Relaxed structures from a DFT study of F on O's site in amorphous In-Ga-Zn oxide (In:Ga:Zn = 1:4:1)

They can include metastable forms and reference structures, such as a clean host or a free molecule. Learned potentials proposed many of the starting structures, and made any amorphous part.

A periodic cell (FGa48In12O101Zn12, charge +1), relaxed in r2SCAN:
174
Lattice="12.8658 0 0 0 12.8658 0 0 0 12.8658" pbc="T T T"
O 4.717 6.354 0.044
O 10.294 1.549 0.135
O 12.536 3.491 0.421
Ga 9.749 6.742 0.352
O 7.402 1.92 0.484
O 1.792 6.796 0.47
Ga 8.748 0.643 0.643
In 6.622 7.116 0.566
Zn 7.923 10.05 0.577
O 4.205 0.495 0.759
Ga 7.988 3.87 0.77
Zn 4.698 4.556 0.809
Ga 4.174 11.324 0.774
O 9.669 4.826 0.864
O 11.507 7.04 0.874
O 0.327 9.224 0.963
Zn 12.058 5.192 1.144
O 2.282 11.62 1.098
Ga 5.685 1.603 1.269
Ga 11.543 2.213 1.341
O 6.453 9.011 1.417
In 2.039 0.859 1.465
O 6.702 5.186 1.501
O 12.808 0.964 1.847
O 3.105 4.528 1.93
O 9.217 10.04 2.027
Ga 1.947 5.909 2.089
O 9.056 6.967 2.187
O 5.338 3.098 2.303
O 9.258 0.349 2.415
Ga 12.521 9.563 2.579
O 4.401 10.743 2.558
O 11.785 11.314 2.606
O 6.349 0.54 2.715
O 8.149 3.388 2.663
O 0.353 5.322 2.711
Ga 9.944 11.542 2.732
O 10.986 3.079 2.854
Ga 9.509 8.49 3.011
Ga 5.683 9.448 2.986
O 2.464 2.099 3.062
In 9.502 5.011 3.051
O 2.837 7.228 3.115
Zn 2.524 10.872 3.087
Ga 3.78 3.415 3.321
Ga 6.511 4.33 3.334
Ga 12.805 12.678 3.288
O 11.197 8.827 3.63
O 1.174 9.655 3.611
O 1.723 12.568 3.659
In 8.069 1.557 3.826
O 5.653 7.82 3.893
O 4.808 4.915 4.08
Ga 4.263 6.618 4.119
O 6.499 10.705 4.116
Ga 5.7 12.377 4.088
O 7.625 5.561 4.317
Ga 11.327 2.273 4.467
Ga 1.917 8.187 4.497
O 8.354 8.657 4.489
O 9.466 11.456 4.533
Ga 2.796 1.005 4.597
O 10.645 5.644 4.586
O 11.791 0.452 4.66
O 0.297 7.405 4.698
O 4.217 2.23 4.79
In 12.76 5.373 4.782
O 6.877 3.102 4.92
Ga 7.26 7.232 5.02
F 3.216 9.688 5.037
O 4.074 12.411 5.034
Ga 8.035 10.399 5.051
O 9.653 2.061 5.195
O 6.82 0.446 5.345
O 12.581 3.281 5.317
Ga 11.96 8.729 5.394
Ga 10.896 11.941 5.631
O 3.288 7.21 5.674
Ga 5.718 1.979 5.807
O 12.105 10.599 5.754
O 1.819 4.885 5.912
Zn 7.694 4.433 6.099
O 1.935 1.54 6.223
Ga 1.167 3.243 6.45
Ga 10.225 5.975 6.389
Ga 3.587 11.195 6.36
O 6.136 7.46 6.491
O 8.513 6.781 6.581
O 10.723 8.058 6.594
O 1.762 11.538 6.608
Ga 4.515 8.225 6.738
O 0.54 8.651 6.835
O 8.069 10.584 6.845
O 12.012 5.745 6.899
Ga 9.733 2.506 7.021
O 9.425 4.316 6.968
O 4.827 10.011 6.977
Zn 7.982 12.682 7.062
Zn 9.105 8.815 7.249
O 10.167 12.568 7.152
Ga 2.693 5.923 7.258
Ga 0.471 10.394 7.342
O 5.168 2.189 7.52
O 6.495 4.956 7.532
Ga 1.892 0.298 7.58
O 8.22 1.685 7.65
Ga 12.616 7.236 7.767
Ga 7.194 6.684 7.947
O 11.247 2.014 7.956
O 3.507 4.419 8.071
O 6.349 12.445 8.146
O 3.86 7.327 8.183
O 3.555 12.414 8.152
O 0.934 3.358 8.298
Ga 11.452 12.864 8.445
Ga 5.34 3.906 8.456
O 1.416 6.643 8.503
O 7.607 8.599 8.528
In 6.407 10.388 8.467
O 12.102 10.958 8.57
O 0.492 0.421 8.694
Ga 5.047 0.783 8.801
O 1.951 9.818 8.887
Ga 12.085 3.247 9.023
Ga 2.477 8.071 9.24
Ga 2.531 3.45 9.296
O 11.722 7.74 9.309
Ga 7.973 1.726 9.46
Ga 3.135 11.109 9.543
O 3.397 1.865 9.6
O 11.16 4.725 9.56
O 7.862 6.344 9.637
O 6.358 2.582 9.711
O 4.59 10.047 9.76
O 9.29 2.807 10.138
O 10.963 0.053 10.227
O 5.086 4.759 10.178
In 9.021 4.816 10.341
In 11.94 9.725 10.278
O 8.165 0.211 10.447
Ga 11.596 6.288 10.424
O 5.273 0.168 10.605
In 8.262 8.338 10.571
O 9.883 9.797 10.613
O 7.08 10.426 10.557
O 12.472 2.3 10.656
In 0.43 0.167 10.794
Zn 4.958 6.545 10.772
O 3.106 7.304 10.806
Zn 9.523 11.658 10.821
O 2 4.058 10.971
O 2.443 12.061 10.956
Zn 10.542 1.748 11.104
Ga 6.018 3.571 11.237
Zn 1.855 5.95 11.266
O 9.979 6.444 11.333
O 0.649 8.702 11.298
Ga 6.797 12.143 11.304
O 6.085 8.03 11.354
Ga 5.332 9.727 11.421
In 3.698 1.14 11.566
O 12.64 11.309 11.637
O 12.858 6.007 11.678
Ga 0.747 3.098 11.899
O 7.543 4.368 11.888
O 1.667 1.486 12.3
In 1.462 10.393 12.415
O 4.898 2.833 12.5
O 3.615 9.678 12.576
O 5.713 11.185 12.607
O 8.423 8.048 12.697
O 8.356 11.878 12.697
Ga 0.146 7.652 12.802
Zn 3.395 7.783 12.823

A periodic cell (FGa48In12O101Zn12, charge +1), relaxed in HSE06:
174
Lattice="12.8658 0 0 0 12.8658 0 0 0 12.8658" pbc="T T T"
O 4.722 6.369 0.05
O 10.302 1.525 0.143
O 12.535 3.482 0.409
Ga 9.755 6.734 0.361
O 7.407 1.927 0.506
O 1.785 6.805 0.483
In 6.618 7.126 0.561
Zn 7.94 10.046 0.584
O 4.217 0.493 0.743
Ga 8.745 0.643 0.65
Ga 7.98 3.88 0.782
Zn 4.698 4.563 0.812
Ga 4.17 11.315 0.759
O 9.654 4.831 0.89
O 11.512 7.024 0.875
O 0.305 9.237 0.961
O 2.285 11.626 1.084
Zn 12.073 5.182 1.161
Ga 5.685 1.606 1.273
Ga 11.552 2.203 1.336
In 2.048 0.851 1.446
O 6.471 9.006 1.426
O 6.703 5.204 1.502
O 12.827 0.962 1.837
O 3.104 4.524 1.932
O 9.233 10.045 2.032
Ga 1.953 5.907 2.09
O 9.074 6.983 2.194
O 5.345 3.107 2.299
O 9.231 0.342 2.424
O 4.391 10.715 2.531
Ga 12.518 9.575 2.583
O 11.784 11.324 2.615
O 6.34 0.563 2.734
O 8.145 3.407 2.678
O 0.367 5.321 2.727
Ga 9.946 11.551 2.738
O 10.989 3.055 2.846
O 2.504 2.068 3.035
Ga 9.518 8.501 3.022
Ga 5.686 9.455 2.981
In 9.481 5.037 3.055
O 2.842 7.217 3.115
Zn 2.523 10.874 3.078
Ga 3.789 3.409 3.311
Ga 6.508 4.342 3.336
Ga 12.811 12.689 3.281
O 11.207 8.828 3.636
O 1.184 9.639 3.59
O 1.721 12.564 3.662
In 8.064 1.579 3.828
O 5.647 7.836 3.901
O 4.806 4.922 4.064
Ga 4.268 6.624 4.12
O 6.501 10.722 4.104
Ga 5.714 12.396 4.105
O 7.615 5.578 4.315
Ga 11.323 2.274 4.464
Ga 1.919 8.178 4.481
O 8.346 8.666 4.487
O 9.476 11.446 4.535
O 11.791 0.453 4.649
Ga 2.801 1.001 4.587
O 10.646 5.629 4.579
O 0.305 7.404 4.718
O 4.207 2.24 4.797
In 12.757 5.378 4.788
O 6.87 3.115 4.924
Ga 7.254 7.245 5.023
F 3.204 9.687 5.04
Ga 8.032 10.407 5.043
O 4.078 12.408 5.029
O 9.653 2.052 5.195
O 12.58 3.283 5.309
O 6.819 0.47 5.35
Ga 11.961 8.725 5.405
Ga 10.908 11.94 5.624
O 3.292 7.209 5.664
Ga 5.711 1.998 5.808
O 12.108 10.594 5.761
O 1.81 4.88 5.927
Zn 7.685 4.451 6.103
O 1.928 1.533 6.209
Ga 1.157 3.235 6.446
Ga 10.222 5.976 6.377
Ga 3.585 11.191 6.354
O 6.137 7.459 6.496
O 8.51 6.779 6.574
O 10.707 8.056 6.583
O 1.764 11.521 6.617
Ga 4.514 8.217 6.733
O 8.059 10.583 6.835
O 9.426 4.313 6.944
O 12.002 5.755 6.891
O 0.515 8.646 6.856
Ga 9.734 2.508 7.018
O 4.815 10.003 6.977
O 10.185 12.556 7.146
Zn 7.975 12.687 7.07
Zn 9.095 8.82 7.245
Ga 2.687 5.914 7.264
Ga 0.465 10.387 7.349
O 5.183 2.194 7.527
Ga 1.881 0.288 7.559
O 6.497 4.966 7.55
O 8.243 1.677 7.673
Ga 12.608 7.228 7.778
O 11.24 2.015 7.961
Ga 7.21 6.686 7.952
O 3.51 4.422 8.087
O 3.544 12.42 8.145
O 6.336 12.434 8.143
O 3.842 7.323 8.166
O 0.936 3.335 8.293
Ga 11.448 12.856 8.448
Ga 5.346 3.91 8.469
O 1.412 6.64 8.502
O 7.596 8.602 8.529
In 6.398 10.386 8.46
O 12.108 10.947 8.585
O 0.487 0.407 8.68
Ga 5.04 0.777 8.794
O 1.958 9.811 8.888
Ga 12.089 3.234 9.029
Ga 2.472 8.065 9.228
Ga 2.529 3.44 9.292
O 11.723 7.728 9.32
Ga 7.982 1.736 9.475
Ga 3.13 11.11 9.535
O 3.412 1.873 9.608
O 11.175 4.711 9.57
O 7.912 6.358 9.629
O 6.373 2.597 9.713
O 4.593 10.065 9.752
O 10.956 0.046 10.222
O 9.29 2.815 10.165
O 5.105 4.766 10.184
In 11.93 9.721 10.284
In 9.025 4.817 10.366
Ga 11.595 6.276 10.431
O 8.157 0.214 10.451
O 7.079 10.427 10.543
O 5.277 0.181 10.598
In 8.248 8.35 10.569
O 9.879 9.788 10.619
O 12.486 2.275 10.656
In 0.446 0.159 10.772
Zn 4.944 6.546 10.787
O 3.093 7.301 10.796
Zn 9.517 11.656 10.829
O 2.441 12.069 10.938
O 1.982 4.053 10.957
Zn 10.547 1.736 11.11
Ga 6.026 3.571 11.238
Zn 1.842 5.946 11.254
O 0.625 8.718 11.314
Ga 6.79 12.138 11.291
O 9.996 6.406 11.357
O 6.08 8.039 11.352
Ga 5.324 9.73 11.408
In 3.712 1.145 11.562
O 12.65 11.319 11.621
O 12.862 6.023 11.679
Ga 0.753 3.08 11.897
O 7.545 4.363 11.897
O 1.689 1.486 12.296
In 1.443 10.397 12.421
O 4.906 2.837 12.497
O 3.598 9.683 12.559
O 5.701 11.179 12.586
O 8.419 8.022 12.685
O 8.345 11.883 12.7
Ga 0.141 7.655 12.809
Zn 3.38 7.786 12.812

A periodic cell (Ga48In12O102Zn12), relaxed in r2SCAN:
174
Lattice="12.8658 0 0 0 12.8658 0 0 0 12.8658" pbc="T T T"
O 4.717 6.349 0.04
O 10.299 1.551 0.129
O 12.54 3.523 0.418
Ga 9.745 6.719 0.366
O 7.413 1.907 0.484
Ga 8.758 0.631 0.641
O 1.752 6.849 0.552
In 6.607 7.122 0.585
Zn 7.945 10.026 0.6
O 4.211 0.492 0.778
Ga 7.994 3.865 0.769
Zn 4.692 4.55 0.799
O 11.52 6.991 0.835
Ga 4.167 11.31 0.765
O 9.663 4.814 0.885
O 0.235 9.253 0.917
O 2.28 11.634 1.089
Zn 12.091 5.191 1.228
Ga 5.705 1.578 1.272
Ga 11.551 2.228 1.322
O 6.458 9.017 1.426
In 2.041 0.877 1.457
O 6.71 5.178 1.497
O 12.808 0.971 1.829
O 3.115 4.528 1.94
O 9.251 10.022 2.038
Ga 1.963 5.923 2.115
O 9.098 6.964 2.208
O 5.356 3.072 2.288
O 9.272 0.347 2.417
O 4.403 10.729 2.546
Ga 12.534 9.566 2.576
O 11.785 11.315 2.61
O 6.376 0.517 2.716
O 8.163 3.374 2.666
Ga 9.949 11.539 2.737
O 11.001 3.083 2.846
O 0.382 5.316 2.775
Ga 9.554 8.483 3.04
Ga 5.659 9.416 2.996
O 2.461 2.101 3.067
In 9.519 5.005 3.075
O 2.885 7.221 3.118
Zn 2.538 10.885 3.055
Ga 3.802 3.389 3.308
Ga 6.537 4.307 3.328
Ga 12.802 12.684 3.272
O 1.206 9.673 3.564
O 1.714 12.57 3.644
O 11.247 8.804 3.652
In 8.076 1.544 3.835
O 5.686 7.747 3.826
O 4.85 4.846 4.064
Ga 4.292 6.543 4.101
O 6.492 10.682 4.115
Ga 5.701 12.362 4.084
O 7.646 5.553 4.312
Ga 11.329 2.271 4.461
Ga 2.01 8.239 4.487
O 8.364 8.658 4.483
O 9.479 11.444 4.539
Ga 2.801 0.988 4.589
O 10.676 5.656 4.605
O 11.79 0.448 4.65
O 4.247 2.181 4.768
In 12.799 5.405 4.842
O 0.395 7.442 4.759
O 6.906 3.093 4.937
Ga 7.26 7.234 5.006
Ga 8.033 10.393 5.049
O 4.047 12.364 4.964
O 9.658 2.07 5.193
O 3.33 9.377 5.194
O 12.547 3.283 5.341
O 6.813 0.428 5.352
Ga 12.009 8.719 5.438
Ga 10.924 11.918 5.632
O 3.39 6.909 5.684
Ga 5.734 1.977 5.812
O 12.152 10.593 5.769
O 1.772 4.849 5.969
Zn 7.705 4.462 6.109
Ga 3.525 10.994 6.13
O 1.936 1.524 6.211
Ga 10.231 6.026 6.4
O 6.136 7.582 6.448
Ga 1.136 3.205 6.46
O 10.679 8.068 6.547
Ga 4.451 8.343 6.52
O 8.488 6.777 6.577
O 1.8 11.526 6.621
O 8.072 10.61 6.84
O 12.018 5.782 6.94
O 0.513 8.643 6.946
Ga 9.751 2.527 7.019
O 9.44 4.337 6.975
O 4.869 10.123 7.023
O 10.196 12.568 7.142
Zn 7.995 12.681 7.057
Ga 2.775 5.937 7.223
Zn 9.093 8.834 7.243
Ga 0.508 10.401 7.399
O 5.176 2.216 7.515
O 6.461 5.01 7.499
Ga 1.943 0.281 7.572
O 8.247 1.685 7.64
Ga 7.139 6.754 7.92
Ga 12.682 7.205 7.864
O 11.262 2.02 7.955
O 3.531 4.454 8.089
O 3.876 7.48 8.069
O 6.421 12.508 8.24
O 0.939 3.326 8.31
O 3.562 12.524 8.263
Ga 5.357 3.925 8.449
Ga 11.473 12.863 8.442
O 7.612 8.632 8.531
In 6.379 10.419 8.463
O 1.499 6.643 8.608
O 12.085 10.957 8.579
O 0.518 0.403 8.682
Ga 5.06 0.822 8.831
O 1.935 9.917 8.917
Ga 12.087 3.248 9.036
Ga 2.641 8.228 9.198
Ga 2.546 3.457 9.283
O 11.691 7.734 9.332
Ga 7.98 1.69 9.448
O 11.149 4.721 9.561
O 7.835 6.362 9.607
Ga 3.156 11.201 9.556
O 3.483 1.949 9.656
O 6.382 2.579 9.697
O 4.528 10.025 9.789
O 9.289 2.805 10.108
O 10.968 0.072 10.22
O 5.129 4.766 10.174
In 8.973 4.81 10.291
In 11.94 9.732 10.291
O 8.192 0.233 10.52
Ga 11.53 6.284 10.451
O 7.053 10.43 10.549
O 5.288 0.184 10.643
In 8.239 8.347 10.578
O 9.879 9.801 10.638
O 12.481 2.319 10.676
Zn 1.704 6.057 10.698
In 0.445 0.202 10.796
Zn 4.965 6.529 10.808
O 3.137 7.34 10.756
Zn 9.542 11.666 10.836
O 1.974 4.138 10.904
O 2.452 12.109 11.005
Zn 10.536 1.764 11.098
Ga 6.026 3.551 11.23
O 9.924 6.411 11.342
O 0.661 8.716 11.289
Ga 6.799 12.136 11.316
O 6.09 8.034 11.366
Ga 5.307 9.719 11.434
In 3.706 1.153 11.59
O 0.028 6.041 11.601
O 12.648 11.337 11.625
Ga 0.767 3.181 11.889
O 7.553 4.345 11.881
O 1.686 1.563 12.31
In 1.452 10.396 12.417
O 4.908 2.836 12.501
O 3.601 9.657 12.589
O 5.705 11.177 12.609
O 8.424 8.037 12.712
O 8.363 11.853 12.723
Ga 0.167 7.634 12.784
Zn 3.324 7.729 12.768

A periodic cell (FGa48In12O101Zn12, charge -1), relaxed in r2SCAN:
174
Lattice="12.8658 0 0 0 12.8658 0 0 0 12.8658" pbc="T T T"
Ga 0.172 7.699 0.039
O 10.287 1.602 0.121
O 4.732 6.377 0.053
Zn 3.499 7.902 0.184
O 12.509 3.513 0.409
Ga 9.762 6.717 0.393
O 7.401 1.978 0.513
In 6.62 7.123 0.542
O 4.213 0.557 0.745
Ga 8.75 0.712 0.655
O 1.832 6.891 0.663
Zn 7.69 10.309 0.72
Ga 4.203 11.424 0.729
Ga 7.971 3.908 0.832
Zn 4.698 4.628 0.892
O 9.67 4.816 0.937
O 11.508 7.089 0.946
O 0.299 9.318 0.974
O 2.287 11.672 1.048
Zn 12.102 5.239 1.122
Ga 5.692 1.641 1.297
Ga 11.515 2.26 1.346
In 2.007 0.893 1.48
O 6.515 8.993 1.481
O 6.686 5.193 1.567
O 12.768 0.997 1.838
O 3.106 4.555 2.013
O 9.137 10.077 2.026
F 3.887 8.612 2.099
O 9.053 6.968 2.228
Ga 1.952 5.94 2.257
O 9.245 0.391 2.425
O 5.329 3.094 2.371
Ga 12.47 9.598 2.591
O 4.486 11.043 2.561
O 11.71 11.343 2.587
O 6.342 0.523 2.705
O 8.134 3.389 2.728
O 0.322 5.294 2.739
Ga 9.881 11.565 2.736
O 10.953 3.087 2.871
Ga 5.462 9.336 2.922
Zn 2.533 10.888 2.917
Ga 9.446 8.525 3.011
O 2.464 2.089 3.094
In 9.501 5.022 3.107
Ga 12.75 12.688 3.261
Ga 3.773 3.398 3.391
Ga 6.502 4.323 3.402
O 2.658 6.993 3.607
O 11.141 8.869 3.639
O 1.157 9.768 3.551
O 1.666 12.567 3.579
In 7.992 1.52 3.857
O 5.632 7.759 4.001
Ga 5.553 12.254 3.962
O 6.401 10.598 4.08
O 4.808 4.857 4.186
O 7.628 5.546 4.38
Ga 4.256 6.568 4.364
Ga 11.269 2.261 4.469
O 9.384 11.47 4.534
Ga 2.795 0.9 4.584
O 10.663 5.687 4.62
Ga 1.927 8.446 4.645
O 8.366 8.65 4.55
O 11.75 0.443 4.655
O 0.305 7.517 4.731
O 4.208 2.125 4.821
In 12.777 5.441 4.795
O 6.862 3.066 4.994
Ga 7.241 7.235 5.049
Ga 7.926 10.398 5.024
O 3.944 12.229 4.977
O 9.608 2.019 5.21
O 6.73 0.361 5.321
O 12.473 3.294 5.35
Ga 11.899 8.73 5.421
Ga 10.832 11.939 5.619
Ga 5.703 1.904 5.847
O 1.779 4.748 5.841
Ga 3.268 10.548 5.764
O 12.051 10.605 5.761
Zn 7.708 4.418 6.147
O 3.511 6.986 6.073
O 1.861 1.452 6.164
Ga 1.083 3.128 6.414
Ga 10.256 5.996 6.429
O 8.547 6.755 6.623
O 6.222 7.465 6.589
O 10.688 8.08 6.641
O 1.776 11.413 6.637
O 7.99 10.61 6.821
O 12.064 5.782 6.916
O 0.488 8.675 6.903
O 4.671 9.957 6.894
Ga 9.738 2.491 7.027
O 9.475 4.304 6.967
Ga 4.613 8.138 7.049
Zn 7.915 12.699 7.044
Ga 2.629 5.75 7.162
Zn 9.052 8.837 7.238
O 10.139 12.57 7.154
Ga 0.403 10.408 7.369
Ga 1.927 0.189 7.503
O 5.195 2.197 7.569
O 6.553 4.952 7.607
O 8.214 1.694 7.66
Ga 12.704 7.228 7.828
O 11.265 2.001 7.948
Ga 7.261 6.682 8.006
O 3.539 4.436 8.085
O 6.345 12.491 8.212
O 0.966 3.342 8.277
O 3.484 12.562 8.341
O 1.591 6.682 8.426
In 6.321 10.423 8.399
Ga 11.443 12.846 8.433
Ga 5.375 3.914 8.517
O 0.49 0.358 8.62
O 7.593 8.652 8.552
O 12.03 10.931 8.595
O 4.233 7.549 8.713
Ga 4.987 0.785 8.833
Ga 12.119 3.22 9.016
O 1.914 9.799 9.029
Ga 2.535 3.518 9.324
O 11.841 7.675 9.389
Ga 2.549 8.081 9.361
Ga 7.968 1.788 9.469
Ga 3.09 11.159 9.527
O 11.28 4.715 9.59
O 3.498 2.031 9.697
O 7.973 6.408 9.681
O 6.413 2.712 9.77
O 4.623 10.229 9.761
O 9.335 2.851 10.105
O 10.961 0.065 10.215
O 5.083 4.858 10.196
In 11.943 9.701 10.313
In 9.071 4.846 10.405
O 8.208 0.295 10.481
Ga 11.727 6.231 10.523
O 7.102 10.504 10.528
O 12.509 2.267 10.646
Zn 4.897 6.73 10.575
In 8.208 8.44 10.605
O 9.889 9.811 10.64
In 0.452 0.167 10.742
O 5.305 0.272 10.668
Zn 9.532 11.675 10.841
O 1.963 4.113 10.988
O 3.036 7.383 11.002
O 2.422 12.107 10.984
Zn 10.538 1.747 11.087
Ga 6.012 3.708 11.284
Ga 6.819 12.21 11.269
O 10.13 6.325 11.425
O 6.069 8.12 11.359
O 0.617 8.703 11.368
Ga 5.335 9.813 11.401
In 3.718 1.251 11.607
Zn 1.985 5.945 11.583
O 12.637 11.329 11.615
O 0.075 5.995 11.847
Ga 0.737 3.11 11.906
O 7.572 4.432 11.94
O 1.686 1.543 12.335
In 1.479 10.424 12.375
O 4.917 2.928 12.55
O 3.654 9.825 12.505
O 8.424 7.894 12.655
O 5.823 11.226 12.657
O 8.389 11.953 12.711

A periodic cell (FGa48In12O101Zn12, charge -1), relaxed in HSE06:
174
Lattice="12.8658 0 0 0 12.8658 0 0 0 12.8658" pbc="T T T"
O 4.744 6.386 0.045
Ga 0.174 7.71 0.042
O 10.292 1.592 0.128
Zn 3.493 7.904 0.169
O 12.513 3.509 0.392
Ga 9.769 6.694 0.398
O 7.401 1.988 0.539
In 6.617 7.131 0.539
O 4.234 0.559 0.732
Ga 8.75 0.724 0.665
O 1.83 6.897 0.673
Zn 7.67 10.354 0.747
Ga 4.203 11.424 0.722
Ga 7.958 3.916 0.845
Zn 4.701 4.639 0.898
O 11.515 7.081 0.937
O 9.65 4.812 0.96
O 0.291 9.329 0.975
O 2.294 11.685 1.039
Zn 12.145 5.245 1.117
Ga 5.697 1.638 1.315
Ga 11.523 2.264 1.338
In 2.013 0.891 1.467
O 6.533 8.99 1.486
O 6.682 5.205 1.573
O 12.781 1.003 1.823
O 3.111 4.564 2.023
O 9.137 10.088 2.031
F 3.917 8.59 2.087
O 9.077 6.979 2.233
Ga 1.964 5.952 2.266
O 9.218 0.387 2.435
O 5.335 3.097 2.373
O 4.492 11.032 2.548
Ga 12.47 9.615 2.592
O 11.706 11.356 2.587
O 6.335 0.533 2.727
O 8.129 3.403 2.747
O 0.34 5.3 2.75
Ga 9.879 11.573 2.743
O 10.954 3.07 2.864
Ga 5.471 9.335 2.918
Zn 2.535 10.908 2.914
Ga 9.452 8.537 3.012
O 2.502 2.069 3.067
In 9.488 5.039 3.107
Ga 12.748 12.704 3.247
Ga 3.782 3.398 3.385
Ga 6.502 4.333 3.406
O 1.164 9.77 3.536
O 2.667 7.003 3.616
O 11.148 8.88 3.637
O 1.657 12.576 3.575
In 7.983 1.536 3.864
O 5.632 7.772 4.017
Ga 5.557 12.254 3.972
O 6.408 10.606 4.072
O 4.808 4.866 4.173
O 7.623 5.557 4.381
Ga 4.263 6.574 4.37
Ga 11.259 2.263 4.465
O 8.363 8.655 4.545
O 9.393 11.459 4.537
O 11.744 0.445 4.639
Ga 2.795 0.901 4.575
O 10.665 5.669 4.613
Ga 1.921 8.454 4.63
O 0.307 7.521 4.736
O 4.191 2.139 4.834
In 12.774 5.446 4.795
O 6.853 3.071 4.999
Ga 7.928 10.399 5.02
O 3.935 12.221 4.957
Ga 7.242 7.243 5.054
O 9.604 2.009 5.211
O 6.718 0.376 5.324
O 12.47 3.291 5.341
Ga 11.897 8.73 5.426
Ga 10.842 11.937 5.611
Ga 5.691 1.916 5.847
O 1.764 4.742 5.847
Ga 3.266 10.542 5.777
O 12.054 10.602 5.771
Zn 7.702 4.429 6.149
O 3.536 6.961 6.084
O 1.851 1.443 6.151
Ga 1.073 3.12 6.405
Ga 10.255 5.993 6.417
O 8.55 6.75 6.621
O 6.237 7.468 6.599
O 10.675 8.082 6.626
O 1.774 11.399 6.646
O 7.976 10.607 6.815
O 9.476 4.297 6.946
O 12.058 5.793 6.904
O 0.469 8.668 6.91
O 4.671 9.944 6.892
Ga 9.736 2.489 7.026
Ga 4.624 8.127 7.05
Zn 7.892 12.702 7.048
O 10.15 12.553 7.146
Ga 2.63 5.737 7.155
Zn 9.045 8.84 7.24
Ga 0.401 10.395 7.38
Ga 1.91 0.182 7.489
O 5.203 2.197 7.576
O 6.554 4.958 7.616
O 8.229 1.683 7.678
Ga 12.704 7.22 7.833
O 11.253 1.995 7.954
Ga 7.278 6.678 8.009
O 3.538 4.436 8.092
O 6.324 12.478 8.213
O 0.969 3.311 8.268
O 3.457 12.573 8.347
O 1.599 6.681 8.409
In 6.317 10.419 8.401
Ga 11.428 12.83 8.433
Ga 5.378 3.916 8.522
O 0.471 0.341 8.602
O 7.589 8.655 8.562
O 12.039 10.915 8.615
O 4.24 7.567 8.718
Ga 4.97 0.779 8.83
Ga 12.129 3.192 9.02
O 1.927 9.786 9.012
Ga 2.531 3.509 9.316
Ga 2.552 8.073 9.347
O 11.854 7.657 9.4
Ga 7.971 1.798 9.479
Ga 3.079 11.155 9.521
O 11.311 4.69 9.595
O 3.506 2.039 9.705
O 8.014 6.413 9.673
O 6.422 2.726 9.772
O 4.626 10.255 9.761
O 9.333 2.859 10.125
O 10.941 0.053 10.207
O 5.098 4.869 10.192
In 11.926 9.693 10.325
In 9.069 4.844 10.428
O 8.192 0.302 10.486
Ga 11.737 6.208 10.525
O 7.101 10.513 10.521
O 12.526 2.227 10.648
Zn 4.89 6.741 10.577
In 8.194 8.443 10.607
In 0.445 0.139 10.711
O 5.292 0.282 10.666
O 9.88 9.797 10.651
Zn 9.514 11.667 10.857
O 1.942 4.108 10.97
O 3.024 7.378 10.991
O 2.386 12.084 10.97
Zn 10.537 1.733 11.088
Ga 6.018 3.721 11.28
Ga 6.804 12.214 11.254
O 10.158 6.268 11.445
O 6.066 8.138 11.358
O 0.602 8.727 11.38
Ga 5.325 9.822 11.396
In 3.745 1.294 11.616
Zn 1.982 5.938 11.581
O 12.621 11.335 11.616
Ga 0.746 3.085 11.9
O 7.574 4.424 11.947
O 0.085 6.013 11.85
O 1.728 1.554 12.342
In 1.461 10.441 12.377
O 4.924 2.948 12.544
O 3.646 9.835 12.499
O 8.417 7.824 12.629
O 5.821 11.224 12.648
O 8.379 11.974 12.716
